Relaxed surfaces of TlSr4O5 (I4/m)

Miller indices refer to the conventional cell with roughly a = 8.3 Å, c = 5.1 Å. A slab's termination, or an adsorbate's site, needn't be the most stable one. Unless it was free, the lattice is the bulk crystal's, which may come from another functional.

A (001) slab (25 O, 20 Sr and 5 Tl atoms), relaxed in r2SCAN with the first 10 atoms held:
50
Lattice="8.1813 0 0 0 8.1813 0 0 0 25.5844" pbc="T T F"
Tl 0 0 12.792
O 5.65 0.851 12.792
Sr 3.241 1.636 12.792
O 0.851 2.531 12.792
Sr 6.545 3.241 12.792
O 4.091 4.091 12.792
Sr 1.636 4.94 12.792
O 7.33 5.65 12.792
Sr 4.94 6.545 12.792
O 2.531 7.33 12.792
Tl 0 0 6.958
Sr 3.192 1.594 7.712
Sr 6.587 3.192 7.712
Sr 1.594 4.989 7.712
Sr 4.989 6.587 7.712
O 5.609 0.854 7.801
O 0.854 2.572 7.801
O 7.328 5.609 7.801
O 2.572 7.328 7.801
O 4.091 4.091 7.946
Sr 5.727 0.846 10.236
O 3.254 1.616 10.233
Sr 0.846 2.455 10.236
O 6.566 3.254 10.233
Tl 4.091 4.091 10.205
O 1.616 4.928 10.233
Sr 7.335 5.727 10.236
O 4.928 6.566 10.233
Sr 2.455 7.335 10.236
O 0 0 10.687
O 0 0 14.897
Sr 5.727 0.846 15.348
Sr 0.846 2.455 15.348
Sr 7.335 5.727 15.348
Sr 2.455 7.335 15.348
O 3.254 1.616 15.351
O 6.566 3.254 15.351
Tl 4.091 4.091 15.379
O 1.616 4.928 15.351
O 4.928 6.566 15.351
O 4.091 4.091 17.638
O 5.609 0.854 17.783
O 0.854 2.572 17.783
O 7.328 5.609 17.783
O 2.572 7.328 17.783
Sr 3.192 1.594 17.873
Sr 6.587 3.192 17.873
Sr 1.594 4.989 17.873
Sr 4.989 6.587 17.873
Tl 0 0 18.627

A (310) slab (20 O, 16 Sr and 4 Tl atoms), relaxed in r2SCAN:
40
Lattice="5.0922 0 0 2.5461 12.9358 0 0 0 23.3284" pbc="T T F"
Sr 5.092 7.732 7.748
Sr 5.092 2.652 7.776
Sr 2.546 10.332 7.84
Sr 5.092 12.903 7.826
O 2.546 2.405 7.894
Tl 2.546 5.233 7.896
O 5.092 5.183 7.894
O 2.546 7.871 7.917
O 5.092 10.351 7.89
O 2.546 12.926 7.92
O 5.092 7.749 10.231
Tl 5.092 0.008 10.275
Sr 2.546 2.592 10.326
O 5.092 2.646 10.303
O 5.092 12.916 10.348
O 2.546 5.19 10.426
Sr 5.092 5.222 10.412
Sr 2.546 7.746 10.396
O 2.546 10.326 10.35
Sr 5.092 10.307 10.387
Sr 2.546 0.016 12.933
Sr 5.092 2.539 12.916
O 2.546 2.572 12.902
Sr 2.546 10.39 12.942
O 5.092 5.116 13.025
Sr 2.546 5.169 13.003
O 2.546 7.782 12.981
O 5.092 10.371 12.978
O 5.092 0.012 13.097
Tl 5.092 7.754 13.053
Tl 2.546 2.528 15.433
O 5.092 2.578 15.435
O 2.546 5.357 15.434
O 5.092 7.772 15.408
O 2.546 10.346 15.438
O 5.092 12.826 15.411
Sr 2.546 7.794 15.502
Sr 5.092 10.365 15.488
Sr 5.092 0.029 15.581
Sr 5.092 5.109 15.552

A (100) slab (30 O, 24 Sr and 6 Tl atoms), relaxed in r2SCAN with the first 24 atoms held:
60
Lattice="8.1813 0 0 0 10.1844 0 0 0 27.672" pbc="T T F"
O 4.091 0 11.791
Tl 4.091 2.546 11.791
O 4.091 5.092 11.791
Tl 4.091 7.638 11.791
Sr 1.636 0 12.64
O 1.559 2.546 12.642
Sr 1.636 5.092 12.64
O 1.559 7.638 12.642
O 7.33 0 13.35
O 7.33 5.092 13.35
Sr 7.332 2.546 13.427
Sr 7.332 7.638 13.427
Sr 4.94 0 14.245
Sr 4.94 5.092 14.245
O 4.942 2.546 14.322
O 4.942 7.638 14.322
O 2.531 0 15.03
Sr 2.454 2.546 15.032
O 2.531 5.092 15.03
Sr 2.454 7.638 15.032
Tl 0 0 15.881
O 0 2.546 15.881
Tl 0 5.092 15.881
O 0 7.638 15.881
Tl 7.87 0.101 7.77
O 7.887 8.151 8.048
Sr 5.683 7.551 8.476
Sr 5.539 2.614 8.576
O 5.529 0.08 8.672
O 5.444 5.053 8.722
Sr 3.192 5.129 9.433
Sr 3.227 10.163 9.394
O 3.303 2.543 9.559
O 3.323 7.66 9.656
Sr 0.815 7.628 10.057
Sr 0.877 2.563 10.215
O 0.853 0.053 10.307
O 0.866 5.061 10.335
O 6.577 2.542 10.86
Sr 6.568 5.092 10.865
Sr 6.541 10.166 10.906
O 6.381 7.627 11.028
O 5.891 5.082 16.647
Sr 5.702 2.546 16.807
Sr 5.733 7.619 16.766
O 5.692 10.18 16.81
O 3.222 2.514 17.335
O 3.239 7.69 17.367
Sr 3.213 0.016 17.46
Sr 3.275 5.082 17.613
O 0.767 5.113 18.014
O 0.79 10.182 18.119
Sr 0.899 2.582 18.24
Sr 0.863 7.617 18.278
O 6.828 2.506 18.95
O 6.741 7.718 18.998
Sr 6.733 0.067 19.096
Sr 6.588 5.006 19.196
O 4.383 5.604 19.624
Tl 4.4 7.738 19.899

A (100) slab (15 O, 12 Sr and 3 Tl atoms), relaxed in r2SCAN with the first 10 atoms held:
30
Lattice="5.0922 0 0 0 8.1813 0 0 0 26.8222" pbc="T T F"
Sr 0 1.636 11.791
O 2.546 1.559 11.792
O 0 7.33 12.5
Sr 2.546 7.332 12.577
Sr 0 4.94 13.395
O 2.546 4.942 13.472
O 0 2.531 14.181
Sr 2.546 2.454 14.182
Tl 0 0 15.032
O 2.546 0 15.032
Sr 2.546 5.529 7.715
O 0 5.507 7.803
O 2.546 3.27 8.486
Sr 0 3.238 8.557
Sr 2.546 0.942 9.386
O 0 0.924 9.465
O 2.546 6.69 9.9
Sr 0 6.614 9.957
Tl 2.546 4.122 10.938
O 0 4.113 10.957
O 0 5.897 15.814
Sr 2.546 5.731 15.873
O 2.546 3.253 16.578
Sr 0 3.262 16.736
O 0 0.772 17.165
Sr 2.546 0.847 17.407
O 2.546 6.694 18.155
Sr 0 6.64 18.323
O 0 4.351 18.872
Tl 2.546 4.346 19.09

A (100) slab (15 O, 12 Sr and 3 Tl atoms), relaxed in r2SCAN:
30
Lattice="5.0922 0 0 0 8.1813 0 0 0 26.8542" pbc="T T F"
O 2.546 4.654 7.935
Sr 0 4.834 7.861
Sr 2.546 2.339 8.407
O 0 2.577 8.648
Tl 0 0.144 9.372
O 2.546 0.135 9.52
Sr 2.546 5.84 10.05
O 0 5.56 10.182
Sr 0 3.254 11.051
O 2.546 3.346 11.329
O 0 0.802 11.858
Sr 2.546 0.831 11.858
Sr 0 6.505 12.527
O 2.546 6.473 12.602
O 0 4.091 13.427
Tl 2.546 4.091 13.427
Sr 0 1.676 14.327
O 2.546 1.708 14.252
O 0 7.379 14.996
Sr 2.546 7.35 14.996
O 2.546 4.836 15.525
Sr 0 4.928 15.804
O 0 2.621 16.672
Sr 2.546 2.341 16.804
O 2.546 8.047 17.334
Tl 0 8.038 17.482
O 0 5.604 18.207
Sr 2.546 5.842 18.448
O 2.546 3.527 18.92
Sr 0 3.347 18.993
